Relaxed structures from a DFT study of an O vacancy holding one H in amorphous Ga2O3

They can include metastable forms and reference structures, such as a clean host or a free molecule. Learned potentials proposed many of the starting structures, and made any amorphous part.

A periodic cell (Ga72HO107, charge +1), relaxed in r2SCAN:
180
Lattice="12.9124 0 0 0 12.9124 0 0 0 12.9124" pbc="T T T"
Ga 10.227 6.537 0.055
O 4.138 6.916 0.23
O 4.464 3.137 0.292
Ga 7.78 1.912 0.65
Ga 0.31 3.289 0.686
O 11.356 3.376 0.933
O 0.414 8.835 0.852
O 0.971 1.62 0.975
O 7.418 10.21 0.959
Ga 8.215 11.852 0.979
O 9.237 5.147 1.096
O 6.996 0.312 1.185
Ga 0.915 10.542 1.274
O 2.736 10.933 1.313
Ga 7.428 5.049 1.365
O 11.479 6.259 1.422
Ga 0.433 6.39 1.385
Ga 10.895 0.316 1.564
O 0.175 12.218 1.61
O 9.33 1.435 1.709
O 6.912 3.275 1.671
O 1.085 4.617 1.707
Ga 4.142 9.797 1.727
O 9.946 11.613 1.727
Ga 3.671 12.531 1.73
O 4.444 5.057 1.915
Ga 5.048 3.175 2.072
Ga 4.749 7.024 2.121
Ga 10.664 4.589 2.244
O 5.621 8.755 2.185
O 4.738 1.232 2.31
O 3.163 8.268 2.337
O 6.813 6.426 2.385
O 5.039 11.441 2.461
Ga 0.726 0.816 2.733
Ga 6.322 0.096 2.912
Ga 6.894 9.886 2.934
O 11.731 1.019 3.022
O 2.53 0.104 3.132
O 0.539 7.069 3.138
O 0.981 10.123 3.247
O 7.712 11.637 3.19
Ga 1.728 8.457 3.409
Ga 9.489 10.951 3.432
Ga 9.005 1.876 3.493
O 9.546 3.621 3.472
Ga 0.813 4.224 3.503
O 11.988 4.823 3.636
O 8.659 9.301 3.617
O 1.253 2.47 3.719
O 4.305 3.208 3.814
O 7.247 1.509 3.875
Ga 3.78 1.367 4.018
O 9.81 6.307 4.016
O 4.697 6.612 4.017
Ga 11.768 6.719 4.046
Ga 6.534 6.442 4.192
Ga 3.91 4.952 4.283
O 11.181 8.502 4.358
O 2.068 5.161 4.513
O 10.912 11.29 4.543
Ga 1.567 11.408 4.452
O 5.31 0.199 4.626
O 0.543 0.007 4.662
Ga 11.563 0.263 4.823
O 7.191 4.829 4.78
Ga 9.047 4.779 4.787
Ga 9.287 7.953 4.79
O 6.037 10.064 4.758
O 9.771 0.875 4.856
O 3.226 10.706 4.986
Ga 4.902 11.433 5.18
O 7.382 7.629 5.304
O 2.089 8.085 5.288
Ga 11.803 9.867 5.394
Ga 1.179 1.803 5.492
O 2.929 1.115 5.622
Ga 6.639 1.311 5.649
O 12.238 1.9 5.739
Ga 1.437 6.412 5.743
O 12.509 6.424 5.826
O 0.556 10.533 5.861
O 4.708 4.973 6.013
Ga 6.47 8.957 6.199
Ga 3.132 9.308 6.228
O 7.816 2.753 6.251
Ga 6.275 3.971 6.254
O 9.899 4.54 6.416
O 5.306 2.313 6.515
O 9.871 7.4 6.506
O 7.658 0.062 6.629
Ga 9.415 0.582 6.638
O 1.79 2.965 6.858
O 4.707 8.577 6.86
O 10.985 12.538 6.923
Ga 11.191 5.749 6.995
O 5.068 11.79 7.04
Ga 3.508 2.053 7.21
O 7.572 10.022 7.242
Ga 11.791 2.576 7.334
O 2.161 5.799 7.32
O 11.793 9.344 7.276
Ga 8.699 3.674 7.59
O 7.208 4.904 7.62
Ga 3.943 5.348 7.611
Ga 6.813 11.673 7.638
O 9.976 2.052 7.741
O 12.295 4.305 7.675
Ga 0.601 10.125 7.677
O 2.511 10.284 7.717
Ga 10.488 8.227 7.991
Ga 1.229 4.305 8.077
H 1.186 8.357 8.127
O 3.141 0.559 8.332
O 3.821 3.671 8.378
Ga 3.811 11.464 8.509
Ga 11.818 12.727 8.543
O 12.555 1.531 8.674
O 4.893 6.407 8.734
O 10.801 6.445 8.712
O 6.77 8.086 8.726
Ga 4.899 8.45 8.815
Ga 6.745 6.17 8.85
O 0.057 11.333 9.031
Ga 7.814 9.645 9.21
O 5.044 10.236 9.222
O 9.596 8.971 9.342
O 7.579 11.642 9.282
O 9.147 3.808 9.394
Ga 1.686 7.795 9.566
Ga 9.842 1.851 9.676
O 1.439 3.503 9.683
O 1.124 6.108 9.74
O 10.499 0.048 9.824
O 8.047 1.407 9.86
Ga 9.746 5.51 9.927
Ga 2.586 0.727 10.092
O 3.433 8.154 10.147
Ga 4.247 3.645 10.159
O 6.05 3.997 10.22
O 8.015 6.182 10.198
O 3.181 11.868 10.302
Ga 0.077 2.464 10.405
O 0.636 8.921 10.643
O 3.873 1.91 10.716
O 11.132 2.57 10.814
Ga 7.321 2.875 10.789
Ga 12.89 10.635 10.783
Ga 7.368 12.738 10.823
O 0.988 0.939 11.028
O 8.163 9.831 11.101
Ga 1.517 5.053 11.169
O 3.414 4.851 11.338
Ga 9.823 8.991 11.27
O 11.07 10.541 11.305
O 6.097 8.174 11.513
Ga 10.423 12.246 11.525
O 10.455 5.237 11.582
O 6.081 11.593 11.611
Ga 4.241 11.448 11.724
Ga 7.304 6.812 11.816
Ga 4.251 8.122 11.81
O 6.503 1.483 11.859
O 0.4 3.746 11.873
O 11.173 7.852 11.877
O 8.72 12.478 12.133
O 8.622 2.929 12.201
Ga 0.05 8.063 12.17
Ga 6.681 9.871 12.218
O 0.832 11.34 12.2
Ga 4.717 1.575 12.328
Ga 10.392 3.517 12.26
O 0.965 6.474 12.516
O 8.791 7.614 12.5
O 4.449 9.813 12.621
Ga 0.445 0.166 12.744
O 11.443 0.373 12.686
O 6.47 5.415 12.689
O 3.85 0.033 12.822
Ga 4.51 5.066 12.896

A periodic cell (Ga72HO107, charge +1), relaxed in HSE06:
180
Lattice="12.9124 0 0 0 12.9124 0 0 0 12.9124" pbc="T T T"
Ga 10.231 6.537 0.039
O 4.61 3.114 0.224
O 4.156 6.908 0.197
Ga 0.27 3.296 0.685
Ga 7.922 1.992 0.845
O 11.322 3.405 0.919
O 0.375 8.884 0.864
O 0.92 1.626 0.971
O 7.453 10.23 0.977
Ga 8.239 11.886 0.997
O 7.055 0.399 1.147
O 9.223 5.158 1.093
Ga 0.891 10.569 1.298
Ga 7.416 5.107 1.358
O 11.46 6.261 1.417
Ga 0.408 6.355 1.402
O 2.696 10.966 1.47
Ga 10.995 0.224 1.607
O 0.116 12.232 1.633
O 6.955 3.337 1.732
O 1.048 4.596 1.733
Ga 4.086 9.782 1.7
O 9.968 11.584 1.738
Ga 3.698 12.548 1.732
O 9.421 1.403 1.801
O 4.484 5.042 1.831
Ga 5.073 3.196 2.037
Ga 4.738 7.015 2.085
Ga 10.643 4.606 2.245
O 5.579 8.781 2.172
O 4.808 1.268 2.289
O 3.136 8.239 2.322
O 6.793 6.469 2.383
O 5.082 11.473 2.425
Ga 0.746 0.837 2.743
Ga 6.346 0.136 2.882
Ga 6.852 9.936 2.899
O 2.565 0.251 3.058
O 11.752 1.007 3.07
O 0.513 7.061 3.138
O 7.73 11.67 3.142
O 0.93 10.088 3.277
Ga 1.709 8.437 3.394
Ga 9.485 10.936 3.432
O 9.548 3.624 3.486
Ga 0.78 4.232 3.53
Ga 9.083 1.86 3.573
O 11.962 4.844 3.641
O 8.619 9.323 3.639
O 1.21 2.488 3.75
O 4.282 3.236 3.773
O 7.307 1.494 3.887
Ga 3.807 1.402 3.99
O 9.785 6.319 4.005
O 4.669 6.567 3.979
Ga 11.745 6.733 4.054
Ga 6.502 6.448 4.183
Ga 3.879 4.938 4.332
O 11.151 8.506 4.365
O 2.041 5.166 4.538
Ga 1.516 11.329 4.5
O 5.329 0.23 4.599
O 10.9 11.28 4.562
O 0.59 12.885 4.644
O 6.022 10.116 4.727
Ga 11.596 0.231 4.843
Ga 9.029 4.793 4.779
O 7.178 4.853 4.787
Ga 9.254 7.957 4.78
O 9.814 0.858 4.924
O 3.215 10.716 4.971
Ga 4.881 11.479 5.153
O 7.342 7.641 5.288
O 2.091 8.085 5.288
Ga 11.77 9.853 5.422
Ga 1.213 1.77 5.49
O 2.966 1.12 5.601
Ga 6.667 1.312 5.649
O 12.286 1.812 5.785
Ga 1.424 6.426 5.766
O 12.496 6.442 5.83
O 0.521 10.513 5.892
O 4.697 4.967 6.031
Ga 6.461 9.003 6.143
O 7.813 2.771 6.245
Ga 3.139 9.316 6.213
Ga 6.28 3.979 6.259
O 9.889 4.546 6.396
O 5.321 2.316 6.504
O 9.837 7.406 6.491
O 7.659 0.061 6.657
Ga 9.433 0.517 6.684
O 4.719 8.6 6.831
O 1.82 2.928 6.853
Ga 11.194 5.722 6.983
O 5.054 11.826 7.005
O 10.996 12.483 6.972
Ga 3.537 2.034 7.2
O 7.553 10.029 7.226
Ga 11.783 2.542 7.331
O 2.148 5.777 7.331
O 11.79 9.323 7.285
Ga 8.709 3.67 7.577
O 12.306 4.275 7.604
O 7.21 4.9 7.628
Ga 3.936 5.338 7.634
Ga 6.777 11.665 7.641
O 9.984 2.023 7.728
Ga 0.595 10.104 7.703
O 2.506 10.293 7.688
Ga 1.23 4.254 8.026
Ga 10.489 8.203 7.968
H 1.181 8.385 8.162
O 3.139 0.55 8.329
O 3.818 3.659 8.387
Ga 3.789 11.491 8.476
Ga 11.838 12.718 8.576
O 12.543 1.538 8.695
O 4.919 6.428 8.688
O 10.806 6.432 8.685
Ga 6.766 6.219 8.8
O 6.77 8.124 8.776
Ga 4.911 8.491 8.786
O 5.04 10.281 9.146
O 0.08 11.324 9.053
Ga 7.849 9.659 9.195
O 9.235 3.819 9.337
O 9.617 8.964 9.317
O 7.556 11.627 9.28
Ga 1.721 7.843 9.611
Ga 9.866 1.859 9.67
O 1.38 3.566 9.675
O 10.525 0.051 9.842
O 1.127 6.187 9.802
O 8.106 1.395 9.858
Ga 9.744 5.508 9.904
Ga 2.551 0.696 10.086
O 3.488 8.168 10.123
Ga 4.227 3.614 10.172
O 8.013 6.186 10.164
O 6.027 3.913 10.279
O 3.182 11.862 10.29
Ga 0.066 2.488 10.418
O 0.698 8.958 10.707
O 3.73 1.932 10.754
O 11.123 2.571 10.844
Ga 7.246 2.732 10.819
Ga 0.019 10.656 10.818
Ga 7.33 12.688 10.834
O 0.95 0.937 11.01
O 8.239 9.831 11.08
Ga 1.517 5.072 11.168
Ga 9.888 8.993 11.237
O 3.41 4.843 11.332
O 11.108 10.546 11.302
Ga 10.413 12.237 11.527
O 6.358 1.27 11.609
O 10.402 5.227 11.577
O 6.118 8.222 11.583
O 6.069 11.461 11.622
Ga 4.231 11.403 11.713
Ga 7.327 6.833 11.783
Ga 4.261 8.143 11.812
O 0.42 3.754 11.882
O 11.203 7.834 11.855
O 8.709 12.419 12.122
O 8.565 2.863 12.239
Ga 0.069 8.071 12.199
Ga 6.81 9.852 12.226
O 0.859 11.377 12.235
Ga 4.683 1.525 12.287
Ga 10.337 3.514 12.258
O 8.813 7.622 12.473
O 0.964 6.483 12.561
O 4.218 9.795 12.632
Ga 0.424 0.192 12.734
O 11.429 0.349 12.699
O 6.5 5.449 12.665
Ga 4.554 5.063 12.843
O 3.844 12.9 12.819

A periodic cell (Ga72HO107, net moment 1 μB), relaxed in r2SCAN:
180
Lattice="12.9124 0 0 0 12.9124 0 0 0 12.9124" pbc="T T T"
Ga 10.247 6.559 0.032
Ga 4.451 5.093 0.054
O 4.128 6.937 0.288
O 4.31 3.204 0.4
Ga 7.716 1.949 0.616
Ga 0.316 3.312 0.666
O 0.477 8.792 0.758
O 0.964 1.638 0.949
O 11.361 3.399 0.931
O 7.44 10.232 0.981
Ga 8.221 11.873 0.952
O 9.233 5.171 1.084
O 7.004 0.312 1.192
Ga 0.955 10.517 1.186
O 2.778 10.939 1.207
Ga 0.432 6.451 1.348
Ga 7.431 5.054 1.385
O 11.482 6.284 1.4
Ga 10.842 0.391 1.526
O 0.262 12.21 1.558
O 9.297 1.5 1.672
O 6.885 3.296 1.704
O 1.078 4.654 1.679
Ga 4.177 9.832 1.742
O 9.933 11.668 1.735
Ga 3.658 12.549 1.72
O 4.401 5.1 2.044
Ga 5.038 3.17 2.121
Ga 10.667 4.626 2.235
Ga 4.77 7.077 2.169
O 5.659 8.784 2.188
O 4.738 1.226 2.317
O 6.809 6.43 2.399
O 3.197 8.314 2.355
O 5.027 11.458 2.443
Ga 0.72 0.822 2.695
Ga 6.316 0.075 2.911
O 11.735 1.013 2.976
Ga 6.927 9.891 2.973
O 2.524 0.09 3.126
O 0.533 7.108 3.11
O 1.028 10.124 3.155
O 7.705 11.644 3.239
O 9.533 3.649 3.449
Ga 1.747 8.466 3.417
Ga 9.503 10.985 3.447
Ga 8.95 1.919 3.458
Ga 0.809 4.236 3.471
O 11.989 4.853 3.621
O 8.682 9.321 3.626
O 1.238 2.475 3.703
O 4.287 3.189 3.835
O 7.204 1.518 3.865
Ga 3.774 1.35 4.028
O 9.811 6.326 3.977
Ga 11.775 6.762 4.045
O 4.716 6.682 4.063
Ga 3.91 4.99 4.174
Ga 6.541 6.43 4.212
O 11.184 8.53 4.408
Ga 1.548 11.399 4.375
O 2.07 5.187 4.455
O 10.936 11.311 4.539
O 0.525 0.007 4.626
O 5.288 0.163 4.631
Ga 11.543 0.272 4.794
O 9.756 0.915 4.79
O 7.211 4.816 4.782
Ga 9.07 4.806 4.778
Ga 9.304 7.964 4.795
O 6.013 10.061 4.778
O 3.189 10.698 5.027
Ga 4.863 11.41 5.235
O 7.374 7.642 5.287
O 2.093 8.07 5.265
Ga 1.153 1.793 5.48
O 2.906 1.101 5.62
Ga 6.605 1.281 5.639
Ga 11.746 9.893 5.553
O 12.21 1.919 5.715
Ga 1.419 6.409 5.715
O 12.496 6.427 5.814
O 0.607 10.477 5.834
O 4.705 4.949 5.943
Ga 6.261 3.944 6.227
Ga 6.379 8.9 6.191
O 7.807 2.705 6.251
Ga 2.985 9.313 6.325
O 9.9 4.506 6.403
O 5.288 2.295 6.496
O 9.827 7.293 6.489
O 7.677 0.027 6.556
Ga 9.389 0.673 6.575
O 1.754 2.94 6.858
O 4.623 8.587 6.903
O 10.937 12.621 6.884
Ga 11.154 5.778 6.988
O 5.155 11.797 7.079
Ga 3.484 2.055 7.2
O 2.136 5.725 7.249
Ga 11.76 2.605 7.311
O 11.426 9.552 7.303
O 7.527 9.885 7.261
Ga 1.015 11.409 7.423
Ga 3.911 5.315 7.522
Ga 8.675 3.676 7.577
O 7.173 4.865 7.614
Ga 6.93 11.605 7.563
O 9.939 2.082 7.749
O 12.27 4.326 7.665
O 2.607 10.496 7.753
Ga 10.367 8.261 7.947
H 1.815 8.226 7.955
Ga 1.196 4.302 8.068
O 3.177 0.588 8.343
O 3.827 3.656 8.342
Ga 11.73 12.782 8.528
Ga 4.004 11.447 8.585
O 12.485 1.589 8.688
O 4.797 6.32 8.735
O 10.764 6.447 8.707
O 6.705 7.929 8.806
Ga 4.88 8.366 8.841
Ga 6.628 5.957 8.991
O 0.034 11.492 9.069
Ga 7.685 9.531 9.247
O 7.661 11.581 9.216
O 5.178 10.156 9.272
O 9.094 3.801 9.408
Ga 1.767 7.79 9.448
O 9.438 8.795 9.384
Ga 9.791 1.886 9.696
O 1.449 3.498 9.67
O 1.158 6.11 9.694
O 10.415 0.079 9.816
O 7.973 1.412 9.916
Ga 9.729 5.523 9.922
Ga 2.629 0.763 10.092
Ga 4.228 3.719 10.124
O 6.054 4.102 10.145
O 3.478 8.146 10.212
O 7.983 6.096 10.267
O 3.313 11.923 10.315
Ga 0.069 2.465 10.394
O 0.645 8.883 10.514
O 3.894 1.986 10.721
Ga 12.884 10.59 10.683
Ga 7.476 12.637 10.729
O 11.115 2.572 10.825
Ga 7.304 2.953 10.81
O 1.029 0.959 11.029
Ga 1.509 5.065 11.136
O 8.127 9.866 11.119
Ga 9.789 8.984 11.245
O 11.05 10.526 11.224
O 3.414 4.88 11.352
Ga 10.455 12.237 11.503
O 10.477 5.257 11.567
O 6.123 8.153 11.587
O 6.138 11.677 11.616
O 0.39 3.755 11.847
Ga 4.305 11.518 11.781
Ga 7.309 6.787 11.861
O 11.178 7.878 11.861
Ga 4.284 8.133 11.853
O 6.448 1.74 12.007
Ga 0.076 8.044 12.057
O 0.794 11.301 12.138
O 8.75 12.494 12.117
O 8.628 2.987 12.196
Ga 10.397 3.544 12.259
Ga 6.671 9.882 12.259
Ga 4.66 1.69 12.372
O 0.957 6.456 12.469
O 8.797 7.623 12.503
O 4.565 9.856 12.626
Ga 0.462 0.145 12.716
O 11.457 0.365 12.671
O 6.427 5.397 12.727
O 3.849 0.106 12.829

A periodic cell (Ga72HO107, net moment 1 μB), relaxed in HSE06:
180
Lattice="12.9124 0 0 0 12.9124 0 0 0 12.9124" pbc="T T T"
Ga 4.45 5.103 0.044
Ga 10.248 6.56 0.026
O 4.137 6.949 0.275
O 4.3 3.211 0.397
Ga 7.712 1.956 0.636
Ga 0.303 3.317 0.663
O 0.472 8.825 0.753
O 0.941 1.645 0.948
O 11.351 3.417 0.924
O 7.444 10.23 0.977
Ga 8.228 11.866 0.959
O 9.223 5.181 1.086
O 7.028 0.311 1.203
Ga 0.969 10.53 1.183
O 2.79 10.942 1.22
Ga 7.422 5.065 1.375
O 11.468 6.283 1.401
Ga 0.415 6.423 1.36
Ga 10.836 0.39 1.532
O 0.279 12.215 1.557
O 9.301 1.504 1.686
O 6.878 3.311 1.705
O 1.06 4.641 1.696
Ga 4.184 9.833 1.741
O 9.934 11.668 1.745
Ga 3.673 12.552 1.72
O 4.406 5.11 2.015
Ga 5.03 3.187 2.11
Ga 10.654 4.632 2.233
Ga 4.769 7.073 2.164
O 5.658 8.785 2.196
O 4.763 1.237 2.313
O 6.801 6.429 2.401
O 3.208 8.314 2.361
O 5.032 11.463 2.446
Ga 0.727 0.821 2.691
Ga 6.325 0.08 2.912
O 11.738 0.992 2.978
Ga 6.926 9.892 2.97
O 2.538 0.133 3.1
O 0.525 7.111 3.104
O 1.041 10.116 3.152
O 7.709 11.636 3.236
Ga 1.75 8.456 3.408
Ga 9.501 10.976 3.447
Ga 8.963 1.916 3.472
O 9.532 3.65 3.455
Ga 0.795 4.233 3.486
O 11.98 4.862 3.616
O 8.677 9.32 3.631
O 1.207 2.474 3.717
O 4.26 3.2 3.814
O 7.222 1.507 3.875
Ga 3.784 1.354 4.015
O 9.806 6.324 3.981
Ga 11.77 6.765 4.046
O 4.712 6.656 4.056
Ga 3.893 4.984 4.201
Ga 6.535 6.428 4.207
O 11.173 8.527 4.41
Ga 1.533 11.372 4.386
O 2.054 5.19 4.468
O 5.294 0.171 4.623
O 10.922 11.306 4.552
O 0.536 12.902 4.608
Ga 11.548 0.26 4.785
O 9.767 0.917 4.807
O 7.205 4.825 4.792
Ga 9.06 4.808 4.776
Ga 9.297 7.958 4.793
O 6.007 10.073 4.769
O 3.186 10.705 5.026
Ga 4.859 11.421 5.221
O 7.362 7.646 5.277
O 2.094 8.069 5.266
Ga 1.161 1.761 5.475
O 2.919 1.096 5.607
Ga 6.611 1.282 5.643
Ga 11.734 9.884 5.556
O 12.223 1.867 5.737
Ga 1.413 6.416 5.73
O 12.492 6.429 5.812
O 0.592 10.465 5.83
O 4.691 4.941 5.958
Ga 6.256 3.949 6.234
Ga 6.377 8.914 6.172
O 7.789 2.715 6.258
Ga 2.992 9.317 6.319
O 9.885 4.506 6.399
O 5.285 2.296 6.487
O 9.825 7.293 6.485
O 7.672 0.033 6.574
Ga 9.393 0.642 6.584
O 1.764 2.902 6.854
O 4.63 8.603 6.894
O 10.926 12.595 6.912
Ga 11.15 5.763 6.976
O 5.152 11.81 7.06
Ga 3.496 2.037 7.194
O 7.521 9.888 7.248
Ga 11.743 2.58 7.308
O 2.121 5.705 7.258
O 11.446 9.522 7.301
Ga 0.987 11.384 7.425
Ga 3.9 5.308 7.54
Ga 8.67 3.674 7.573
O 12.271 4.303 7.614
O 7.17 4.868 7.615
Ga 6.913 11.597 7.561
O 9.928 2.066 7.747
O 2.598 10.506 7.735
Ga 10.384 8.24 7.944
Ga 1.189 4.255 8.027
H 1.845 8.232 7.967
O 3.195 0.582 8.355
O 3.814 3.648 8.351
Ga 11.723 12.781 8.546
Ga 3.981 11.481 8.565
O 12.464 1.591 8.699
O 4.811 6.335 8.709
O 10.759 6.425 8.692
O 6.704 7.959 8.817
Ga 4.885 8.405 8.832
Ga 6.636 5.998 8.956
O 0.026 11.491 9.078
Ga 7.721 9.535 9.232
O 5.161 10.196 9.236
O 7.678 11.565 9.199
O 9.109 3.795 9.39
O 9.458 8.787 9.377
Ga 1.788 7.815 9.472
Ga 9.787 1.889 9.7
O 1.407 3.535 9.661
O 1.157 6.162 9.738
O 10.416 0.085 9.835
O 7.976 1.397 9.945
Ga 9.72 5.513 9.912
Ga 2.632 0.756 10.105
Ga 4.233 3.708 10.129
O 6.052 4.066 10.151
O 7.974 6.098 10.244
O 3.511 8.161 10.21
O 3.317 11.927 10.321
Ga 0.062 2.477 10.399
O 0.667 8.9 10.542
O 3.882 1.984 10.733
Ga 12.894 10.596 10.695
Ga 7.508 12.602 10.719
O 11.108 2.577 10.833
Ga 7.281 2.923 10.835
O 1.03 0.976 11.026
Ga 1.507 5.076 11.132
O 8.149 9.863 11.106
Ga 9.808 8.982 11.238
O 11.061 10.527 11.227
O 3.413 4.873 11.348
Ga 10.463 12.231 11.513
O 10.452 5.257 11.562
O 6.14 8.168 11.596
O 6.155 11.666 11.599
O 0.401 3.761 11.85
Ga 7.316 6.791 11.843
Ga 4.324 11.521 11.772
O 11.189 7.878 11.866
Ga 4.306 8.15 11.854
O 6.436 1.746 12.044
Ga 0.086 8.046 12.071
O 0.799 11.328 12.135
O 8.759 12.466 12.12
O 8.62 2.981 12.203
Ga 10.382 3.549 12.258
Ga 6.697 9.885 12.251
Ga 4.65 1.695 12.383
O 0.951 6.459 12.498
O 8.806 7.619 12.48
O 4.57 9.867 12.625
Ga 0.457 0.157 12.719
O 11.454 0.356 12.684
O 6.43 5.414 12.718
O 3.873 0.097 12.832

A periodic cell (Ga72HO107, charge -1), relaxed in r2SCAN:
180
Lattice="12.9124 0 0 0 12.9124 0 0 0 12.9124" pbc="T T T"
Ga 4.527 5.044 0.012
Ga 10.277 6.544 0.013
O 4.618 3.124 0.274
O 4.154 6.873 0.343
Ga 0.277 3.324 0.621
Ga 7.951 1.998 0.826
O 0.395 8.825 0.769
O 0.9 1.63 0.886
O 11.324 3.381 0.892
O 7.459 10.273 0.998
Ga 8.241 11.933 0.952
O 7.043 0.433 1.131
O 9.241 5.153 1.079
Ga 0.849 10.516 1.292
Ga 7.436 5.108 1.383
O 11.496 6.254 1.396
Ga 0.456 6.424 1.35
O 2.627 10.962 1.495
Ga 11.046 0.206 1.61
O 0.106 12.215 1.557
O 1.074 4.608 1.671
O 9.973 11.592 1.655
Ga 3.626 12.56 1.712
O 9.454 1.399 1.807
O 6.995 3.33 1.754
Ga 4.1 9.852 1.764
O 4.484 5.002 1.968
Ga 5.114 3.163 2.091
Ga 4.775 7.069 2.146
Ga 10.654 4.584 2.223
O 5.606 8.817 2.209
O 4.804 1.261 2.276
O 3.15 8.305 2.337
O 6.819 6.49 2.389
O 5.039 11.501 2.382
Ga 0.79 0.852 2.643
Ga 6.306 0.142 2.874
Ga 6.898 9.965 2.901
O 2.532 0.353 3.01
O 11.872 0.929 3.11
O 0.578 7.045 3.104
O 7.742 11.748 3.107
O 0.708 9.982 3.256
Ga 1.757 8.475 3.446
Ga 9.466 11.035 3.384
O 9.537 3.625 3.475
Ga 0.818 4.216 3.473
Ga 9.03 1.87 3.564
O 11.982 4.798 3.593
O 8.67 9.391 3.628
O 1.215 2.462 3.74
O 4.346 3.197 3.841
O 7.252 1.522 3.887
Ga 3.789 1.389 4.007
O 9.8 6.313 3.988
O 4.705 6.636 4.012
Ga 11.78 6.685 3.969
Ga 3.921 4.957 4.244
Ga 6.542 6.493 4.204
O 11.184 8.461 4.162
O 11.005 11.361 4.311
Ga 12.191 9.95 4.41
O 2.077 5.159 4.46
O 5.286 0.188 4.589
O 6.128 10.236 4.681
Ga 9.023 4.808 4.768
O 7.168 4.865 4.776
Ga 9.35 8.003 4.752
Ga 11.621 0.235 4.929
O 9.79 0.822 4.853
O 3.148 10.611 4.952
O 7.45 7.685 5.244
Ga 4.799 11.411 5.177
O 0.621 12.81 5.154
O 2.086 8.071 5.256
Ga 1.167 1.763 5.505
O 2.961 1.107 5.625
Ga 6.596 1.305 5.648
O 12.193 1.97 5.678
Ga 1.42 6.421 5.701
O 12.485 6.426 5.761
Ga 1.644 11.433 5.775
O 4.674 4.992 6.005
O 0.164 10.243 6.01
Ga 6.563 9.073 6.071
O 7.791 2.78 6.241
Ga 6.248 4.007 6.263
O 9.867 4.581 6.394
Ga 3.116 9.163 6.44
O 5.302 2.338 6.522
O 9.935 7.482 6.471
O 7.642 0.077 6.633
Ga 9.385 0.6 6.63
O 4.909 8.716 6.695
O 1.751 2.901 6.864
O 10.958 12.55 6.88
Ga 11.146 5.824 6.962
O 5.087 11.899 6.993
Ga 3.508 2.096 7.203
O 2.085 5.672 7.221
Ga 11.746 2.603 7.284
O 7.617 10.029 7.253
O 2.425 10.812 7.364
Ga 8.674 3.715 7.575
O 12.242 4.327 7.634
O 7.194 4.955 7.618
Ga 3.874 5.404 7.597
Ga 6.793 11.657 7.616
O 9.949 2.067 7.704
Ga 12.548 9.636 7.712
Ga 1.167 4.274 8.014
O 2.937 8.125 7.979
Ga 10.545 8.341 7.996
H 0.764 8.601 8.111
O 3.16 0.638 8.347
O 3.798 3.695 8.366
Ga 3.763 11.576 8.431
Ga 11.801 12.725 8.51
O 12.511 1.548 8.63
O 10.754 6.457 8.682
Ga 4.693 8.455 8.749
Ga 6.699 6.237 8.85
O 4.869 6.346 8.757
O 6.611 8.138 8.896
O 12.758 11.204 8.921
O 4.875 10.277 9.144
Ga 7.738 9.616 9.241
O 7.494 11.615 9.289
O 9.17 3.825 9.357
O 9.436 8.794 9.358
Ga 1.874 7.866 9.463
Ga 9.83 1.865 9.639
O 1.389 3.55 9.645
O 1.176 6.21 9.703
O 10.483 0.058 9.792
O 8.064 1.401 9.817
Ga 9.711 5.54 9.884
Ga 2.551 0.762 10.089
Ga 4.218 3.682 10.152
O 7.969 6.17 10.203
O 6.026 3.952 10.261
O 3.14 11.92 10.287
Ga 0.041 2.506 10.368
O 3.509 8.114 10.391
O 0.726 8.945 10.577
Ga 12.9 10.622 10.698
O 3.704 2.007 10.787
O 11.104 2.568 10.804
Ga 7.24 2.762 10.789
Ga 7.293 12.708 10.812
O 0.912 0.949 10.959
Ga 1.519 5.117 11.108
O 8.2 9.878 11.127
Ga 9.834 8.97 11.226
O 11.062 10.523 11.259
O 3.403 4.855 11.378
Ga 10.396 12.225 11.485
O 6.337 1.306 11.596
O 10.403 5.23 11.553
O 6.042 11.501 11.631
Ga 4.2 11.397 11.674
O 0.375 3.801 11.818
Ga 7.327 6.82 11.83
O 11.217 7.831 11.806
O 6.133 8.207 11.758
Ga 4.277 8.137 11.978
Ga 0.111 8.059 12.055
O 0.808 11.346 12.14
O 8.694 12.482 12.088
O 8.57 2.866 12.215
Ga 10.343 3.518 12.224
Ga 4.666 1.545 12.299
Ga 6.76 9.883 12.27
O 0.984 6.475 12.491
O 8.835 7.618 12.491
Ga 0.396 0.16 12.653
O 11.404 0.359 12.664
O 6.486 5.423 12.706
O 4.297 9.85 12.715
O 3.798 0.003 12.801
